Relaxed structures from a DFT study of Mo(NtBu)2(NMe2)2 adsorbed on TiN(111), with a full layer of NH in the places of the next N

They can include metastable forms and reference structures, such as a clean host or a free molecule. Learned potentials proposed many of the starting structures, and made any amorphous part.

The free adsorbate (C12H30MoN4), relaxed in r2SCAN+rVV10:
47
C12H30MoN4
Mo -0.62 0.254 0.263
C 1.79 2.772 -1.636
C 2.001 1.902 -0.391
C 2.507 2.765 0.771
C 3.009 0.792 -0.696
N 0.733 1.341 -0.012
H 1.077 3.571 -1.425
H 1.398 2.168 -2.456
H 2.734 3.223 -1.952
H 2.643 2.153 1.665
H 3.464 3.226 0.516
H 1.789 3.555 0.998
H 2.656 0.182 -1.528
H 3.133 0.146 0.175
H 3.98 1.217 -0.96
C 0.459 -3.511 0.775
C 0.127 -2.73 -0.502
C 1.385 -2.571 -1.359
C -0.958 -3.466 -1.299
N -0.394 -1.445 -0.126
H 1.209 -2.974 1.359
H -0.434 -3.631 1.39
H 0.849 -4.501 0.528
H 1.164 -1.975 -2.246
H 2.166 -2.066 -0.79
H 1.758 -3.547 -1.677
H -1.863 -3.573 -0.699
H -0.611 -4.461 -1.587
H -1.206 -2.908 -2.203
C -1.763 -0.676 2.887
N -1.038 0.361 2.183
C -0.672 1.454 3.06
H -2.704 -0.289 3.304
H -2.001 -1.501 2.217
H -1.17 -1.071 3.725
H -1.564 1.941 3.479
H -0.095 2.201 2.519
H -0.07 1.091 3.906
C -2.303 2.276 -1.208
N -2.111 0.885 -0.857
C -3.134 0.036 -1.429
H -1.506 2.891 -0.795
H -3.263 2.653 -0.827
H -2.311 2.407 -2.301
H -2.948 -1.007 -1.18
H -3.157 0.135 -2.524
H -4.131 0.309 -1.055

A slab (C12H49MoN80O19Ti76), relaxed in rev-vdW-DF2 with the first 76 atoms held:
237
Lattice="13.0385 0 0 -6.5193 11.2917 0 0 0 34.0476" pbc="T T F"
O 1.715 0.198 5.007
O 6.863 0.792 5.007
O 12.009 1.387 5.007
O 4.118 1.981 5.007
O 9.264 2.576 5.007
O 1.373 3.169 5.007
O 6.519 3.764 5.007
O -1.373 4.358 5.007
O 3.774 4.953 5.007
O 8.921 5.547 5.007
O 1.029 6.142 5.007
O 6.177 6.735 5.007
O -1.715 7.329 5.007
O 3.431 7.924 5.007
O -4.46 8.518 5.007
O 0.686 9.113 5.007
O 5.833 9.707 5.007
O -2.059 10.301 5.007
O 3.088 10.895 5.007
Ti 3.431 0.397 5.958
Ti 8.578 0.99 5.958
Ti 0.686 1.585 5.958
Ti 5.833 2.179 5.958
Ti 10.979 2.773 5.958
Ti 3.088 3.368 5.958
Ti 8.234 3.962 5.958
Ti 0.344 4.556 5.958
Ti 5.49 5.15 5.958
Ti -2.401 5.745 5.958
Ti 2.745 6.339 5.958
Ti 7.892 6.934 5.958
Ti 0 7.527 5.958
Ti 5.147 8.122 5.958
Ti -2.745 8.716 5.958
Ti 2.401 9.311 5.958
Ti -5.49 9.905 5.958
Ti -0.344 10.5 5.958
Ti 4.804 11.094 5.958
N 0 0 7.18
N 5.147 0.595 7.18
N 10.293 1.189 7.18
N 2.401 1.782 7.18
N 7.549 2.377 7.18
N -0.344 2.971 7.18
N 4.804 3.566 7.18
N 9.951 4.16 7.18
N 2.059 4.755 7.18
N 7.205 5.348 7.18
N -0.686 5.943 7.18
N 4.46 6.537 7.18
N -3.431 7.132 7.18
N 1.715 7.726 7.18
N 6.863 8.321 7.18
N -1.029 8.915 7.18
N 4.118 9.508 7.18
N -3.774 10.103 7.18
N 1.373 10.697 7.18
Ti 1.715 0.198 8.401
Ti 6.863 0.792 8.401
Ti 12.009 1.387 8.401
Ti 4.118 1.981 8.401
Ti 9.264 2.576 8.401
Ti 1.373 3.169 8.401
Ti 6.519 3.764 8.401
Ti -1.373 4.358 8.401
Ti 3.774 4.953 8.401
Ti 8.921 5.547 8.401
Ti 1.029 6.142 8.401
Ti 6.177 6.735 8.401
Ti -1.715 7.329 8.401
Ti 3.431 7.924 8.401
Ti -4.46 8.518 8.401
Ti 0.686 9.113 8.401
Ti 5.833 9.707 8.401
Ti -2.059 10.301 8.401
Ti 3.088 10.895 8.401
N 3.432 0.397 9.623
N 8.578 0.99 9.622
N 0.686 1.585 9.622
N 5.833 2.179 9.623
N 10.98 2.773 9.622
N 3.089 3.368 9.622
N 8.235 3.962 9.622
N 0.343 4.557 9.622
N 5.49 5.151 9.623
N -2.401 5.745 9.623
N 2.745 6.34 9.623
N 7.891 6.934 9.623
N -0.001 7.528 9.623
N 5.147 8.123 9.623
N -2.743 8.716 9.624
N 2.402 9.311 9.623
N -5.489 9.905 9.623
N -0.343 10.499 9.623
N 4.804 11.094 9.623
Ti 0 0 10.848
Ti 5.148 0.594 10.846
Ti 10.295 1.19 10.847
Ti 2.403 1.783 10.848
Ti 7.55 2.377 10.846
Ti -0.343 2.972 10.846
Ti 9.951 4.16 10.847
Ti 2.059 4.753 10.846
Ti 7.207 5.348 10.849
Ti -0.685 5.944 10.848
Ti 4.464 6.537 10.846
Ti -3.43 7.132 10.845
Ti 1.714 7.727 10.847
Ti 4.119 9.509 10.847
Ti -3.772 10.103 10.845
Ti 1.373 10.698 10.848
Ti 4.804 3.567 10.85
Ti 6.864 8.321 10.852
Ti -1.026 8.914 10.854
N 1.716 0.198 12.064
N 6.862 0.792 12.065
N 12.008 1.386 12.066
N 4.117 1.981 12.066
N 9.265 2.576 12.066
N 1.373 3.17 12.066
N 6.519 3.765 12.066
N -1.373 4.357 12.064
N 3.776 4.951 12.066
N 8.921 5.547 12.065
N 1.027 6.143 12.064
N 6.174 6.735 12.07
N -1.713 7.329 12.07
N 3.434 7.926 12.062
N -4.458 8.519 12.065
N 0.685 9.11 12.072
N 5.831 9.707 12.069
N -2.059 10.302 12.067
N 3.089 10.895 12.065
Ti 3.434 0.397 13.297
Ti 8.58 0.994 13.292
Ti 0.686 1.588 13.292
Ti 5.835 2.179 13.294
Ti 10.98 2.773 13.3
Ti 3.087 3.369 13.305
Ti 8.236 3.96 13.295
Ti 0.344 4.554 13.292
Ti 5.49 5.156 13.309
Ti -2.403 5.745 13.293
Ti 2.747 6.337 13.278
Ti 7.893 6.932 13.294
Ti 0.005 7.526 13.319
Ti 5.147 8.124 13.309
Ti -2.748 8.715 13.298
Ti 2.395 9.309 13.294
Ti -5.489 9.911 13.295
Ti -0.342 10.499 13.3
Ti 4.803 11.091 13.303
N 0.002 0.003 14.378
N 5.147 0.595 14.383
N 10.293 1.187 14.382
N 2.401 1.781 14.375
N 7.548 2.377 14.38
N -0.343 2.971 14.38
N 4.804 3.564 14.375
N 9.951 4.161 14.381
N 2.058 4.758 14.375
N 7.208 5.348 14.382
N -0.687 5.938 14.38
N 4.457 6.54 14.387
N -3.433 7.131 14.382
N 1.722 7.721 14.381
N 6.866 8.323 14.367
N -1.032 8.915 14.385
N 4.112 9.506 14.384
N -3.776 10.103 14.383
N 1.374 10.701 14.375
H 0.009 0.017 15.401
H 5.155 0.594 15.408
H 10.295 1.189 15.407
H 2.387 1.764 15.398
H 7.554 2.377 15.405
H -0.335 2.969 15.404
H 4.827 3.534 15.396
H 9.95 4.159 15.405
H 2.035 4.829 15.396
H 7.237 5.337 15.406
H -0.709 5.884 15.401
H 4.399 6.547 15.41
H -3.429 7.117 15.406
H 1.838 7.663 15.397
H 6.915 8.327 15.387
H -1.05 8.925 15.409
H 4.041 9.493 15.405
H -3.771 10.106 15.407
H 1.395 10.742 15.397
H 2.982 3.552 16.722
H 0.133 7.129 16.837
H 1.144 9.235 16.818
H 5.61 9.468 16.751
H 6.374 6.985 16.906
H 5.377 4.477 17.16
H 3.317 2.036 17.601
H 7.901 7.64 17.572
H 7.08 10.045 17.581
C 2.989 3.083 17.716
C 6.06 9.656 17.737
H 5.705 2.855 17.843
H 0.787 5.794 17.839
C 0.586 6.874 17.815
C 6.893 7.277 17.832
C 1.626 9.053 17.799
H 2.591 9.578 17.819
N 1.817 7.626 18.011
H 1.963 3.086 18.113
C 5.355 3.873 18.08
H 5.466 10.427 18.251
H 6.997 6.383 18.464
H -0.167 7.104 18.598
C 6.098 8.363 18.572
H 0.972 9.501 18.577
C 3.935 3.838 18.666
H 6.053 4.324 18.799
N 3.43 5.178 18.848
N 4.741 7.924 18.799
Mo 3.313 6.926 19.107
H 7.795 8.971 19.8
H 4.356 2.117 19.94
C 6.752 8.647 19.937
C 3.957 3.139 20.038
H 2.942 3.076 20.457
H 6.209 9.442 20.469
H 6.742 7.741 20.56
H 4.591 3.699 20.741
N 2.898 7.157 21.022
H 1.945 5.288 21.23
H 3.793 9.058 21.181
C 2.221 6.159 21.835
C 3.282 8.319 21.807
H 1.301 6.576 22.287
H 2.394 8.8 22.261
H 3.959 8.029 22.637
H 2.871 5.819 22.666

A slab (C12H49MoN80O19Ti76), relaxed in vdW-DF2 with the first 76 atoms held:
237
Lattice="13.3432 0 0 -6.6716 11.5556 0 0 0 34.8432" pbc="T T F"
O 1.756 0.203 5.124
O 7.023 0.811 5.124
O 12.289 1.419 5.124
O 4.214 2.027 5.124
O 9.48 2.636 5.124
O 1.405 3.243 5.124
O 6.671 3.852 5.124
O -1.405 4.46 5.124
O 3.862 5.069 5.124
O 9.13 5.676 5.124
O 1.054 6.285 5.124
O 6.321 6.893 5.124
O -1.756 7.5 5.124
O 3.511 8.109 5.124
O -4.564 8.717 5.124
O 0.702 9.326 5.124
O 5.97 9.933 5.124
O -2.107 10.542 5.124
O 3.16 11.15 5.124
Ti 3.511 0.406 6.098
Ti 8.778 1.014 6.098
Ti 0.702 1.622 6.098
Ti 5.97 2.23 6.098
Ti 11.236 2.838 6.098
Ti 3.16 3.446 6.098
Ti 8.427 4.055 6.098
Ti 0.351 4.663 6.098
Ti 5.618 5.271 6.098
Ti -2.457 5.879 6.098
Ti 2.809 6.487 6.098
Ti 8.076 7.096 6.098
Ti 0 7.703 6.098
Ti 5.267 8.312 6.098
Ti -2.809 8.92 6.098
Ti 2.458 9.529 6.098
Ti -5.618 10.136 6.098
Ti -0.352 10.745 6.098
Ti 4.916 11.353 6.098
N 0 0 7.348
N 5.268 0.609 7.348
N 10.534 1.216 7.348
N 2.458 1.824 7.348
N 7.725 2.433 7.348
N -0.352 3.041 7.348
N 4.916 3.649 7.348
N 10.183 4.257 7.348
N 2.107 4.866 7.348
N 7.373 5.473 7.348
N -0.702 6.082 7.348
N 4.564 6.69 7.348
N -3.511 7.299 7.348
N 1.756 7.906 7.348
N 7.023 8.515 7.348
N -1.054 9.123 7.348
N 4.214 9.73 7.348
N -3.862 10.339 7.348
N 1.405 10.947 7.348
Ti 1.756 0.203 8.597
Ti 7.023 0.811 8.597
Ti 12.289 1.419 8.597
Ti 4.214 2.027 8.597
Ti 9.48 2.636 8.597
Ti 1.405 3.243 8.597
Ti 6.671 3.852 8.597
Ti -1.405 4.46 8.597
Ti 3.862 5.069 8.597
Ti 9.13 5.676 8.597
Ti 1.054 6.285 8.597
Ti 6.321 6.893 8.597
Ti -1.756 7.5 8.597
Ti 3.511 8.109 8.597
Ti -4.564 8.717 8.597
Ti 0.702 9.326 8.597
Ti 5.97 9.933 8.597
Ti -2.107 10.542 8.597
Ti 3.16 11.15 8.597
N 3.512 0.405 9.847
N 8.779 1.014 9.847
N 0.702 1.622 9.847
N 5.969 2.23 9.847
N 11.236 2.838 9.847
N 3.161 3.446 9.846
N 8.427 4.054 9.847
N 0.35 4.663 9.847
N 5.619 5.271 9.847
N -2.458 5.879 9.847
N 2.809 6.487 9.846
N 8.076 7.095 9.847
N -0.001 7.704 9.847
N 5.268 8.312 9.847
N -2.808 8.92 9.848
N 2.458 9.528 9.847
N -5.618 10.137 9.847
N -0.351 10.744 9.847
N 4.916 11.353 9.847
Ti -0.001 0 11.1
Ti 5.268 0.607 11.1
Ti 10.535 1.217 11.101
Ti 2.458 1.823 11.101
Ti 7.727 2.431 11.099
Ti -0.351 3.042 11.1
Ti 4.916 3.65 11.103
Ti 10.183 4.257 11.101
Ti 2.106 4.864 11.098
Ti 7.376 5.472 11.101
Ti -0.701 6.083 11.102
Ti 4.568 6.69 11.098
Ti -3.511 7.298 11.098
Ti 1.754 7.907 11.099
Ti 7.024 8.515 11.104
Ti -1.051 9.122 11.106
Ti 4.215 9.732 11.099
Ti -3.86 10.339 11.099
Ti 1.405 10.948 11.101
N 1.756 0.202 12.344
N 7.022 0.81 12.345
N 12.289 1.419 12.346
N 4.213 2.026 12.345
N 9.481 2.635 12.346
N 1.404 3.243 12.345
N 6.672 3.852 12.345
N -1.405 4.459 12.345
N 3.864 5.067 12.344
N 9.13 5.676 12.345
N 1.051 6.285 12.344
N 6.319 6.891 12.347
N -1.755 7.5 12.348
N 3.514 8.11 12.34
N -4.562 8.717 12.344
N 0.702 9.324 12.349
N 5.967 9.934 12.347
N -2.107 10.542 12.347
N 3.161 11.15 12.344
Ti 3.513 0.406 13.615
Ti 8.78 1.015 13.612
Ti 0.701 1.624 13.61
Ti 5.971 2.229 13.609
Ti 11.236 2.838 13.617
Ti 3.159 3.446 13.615
Ti 8.427 4.052 13.614
Ti 0.351 4.662 13.611
Ti 5.619 5.276 13.622
Ti -2.459 5.88 13.611
Ti 2.811 6.483 13.597
Ti 8.078 7.094 13.608
Ti 0.005 7.703 13.629
Ti 5.266 8.313 13.621
Ti -2.812 8.919 13.616
Ti 2.453 9.527 13.607
Ti -5.618 10.141 13.611
Ti -0.351 10.743 13.616
Ti 4.915 11.35 13.618
N 0.001 0.001 14.692
N 5.267 0.609 14.697
N 10.534 1.214 14.697
N 2.457 1.824 14.692
N 7.724 2.432 14.695
N -0.351 3.04 14.695
N 4.915 3.647 14.684
N 10.183 4.257 14.695
N 2.107 4.867 14.69
N 7.375 5.473 14.696
N -0.703 6.079 14.695
N 4.562 6.691 14.699
N -3.514 7.297 14.696
N 1.762 7.902 14.688
N 7.025 8.516 14.68
N -1.054 9.122 14.699
N 4.208 9.727 14.696
N -3.864 10.339 14.697
N 1.406 10.948 14.692
H 0.007 0.011 15.711
H 5.274 0.607 15.717
H 10.535 1.214 15.716
H 2.448 1.818 15.71
H 7.725 2.432 15.715
H -0.346 3.039 15.715
H 4.929 3.626 15.7
H 10.182 4.258 15.714
H 2.095 4.904 15.708
H 7.395 5.469 15.715
H -0.719 6.055 15.714
H 4.523 6.7 15.719
H -3.514 7.288 15.716
H 1.849 7.865 15.702
H 7.056 8.517 15.696
H -1.063 9.125 15.719
H 4.165 9.721 15.714
H -3.863 10.342 15.717
H 1.416 10.962 15.711
H 3.165 3.712 17.175
H 5.734 9.645 17.172
H 0.411 7.125 17.285
H 1.355 9.318 17.296
H 5.616 4.654 17.434
H 6.664 7.188 17.357
H 3.652 2.176 17.915
H 7.211 10.295 17.904
H 8.162 7.919 17.974
H 6.047 3.049 18.062
C 3.293 3.189 18.125
C 6.222 9.878 18.12
C 5.683 4.044 18.338
H 1.07 5.846 18.328
C 0.831 6.908 18.277
C 7.182 7.522 18.26
C 1.802 9.152 18.287
H 2.742 9.704 18.341
N 2.04 7.716 18.514
H 2.318 3.119 18.614
H 5.628 10.636 18.637
H 7.334 6.655 18.905
C 4.299 3.948 19.032
H 6.411 4.507 19.007
H 0.048 7.123 19.022
C 6.347 8.601 18.997
H 1.111 9.571 19.035
N 3.765 5.28 19.291
N 5.004 8.104 19.274
Mo 3.602 7.037 19.597
H 4.845 2.199 20.228
H -5.304 9.336 20.173
C 7.027 8.959 20.347
C 4.445 3.204 20.389
H 3.475 3.115 20.883
H 6.456 9.727 20.872
H 5.122 3.748 21.05
H 7.088 8.075 20.986
N 3.218 7.217 21.562
H 2.335 5.306 21.767
H 4.052 9.152 21.756
C 2.603 6.162 22.383
C 3.594 8.384 22.377
H 1.694 6.533 22.877
H 2.712 8.816 22.869
H 3.294 5.826 23.17
H 4.306 8.097 23.165
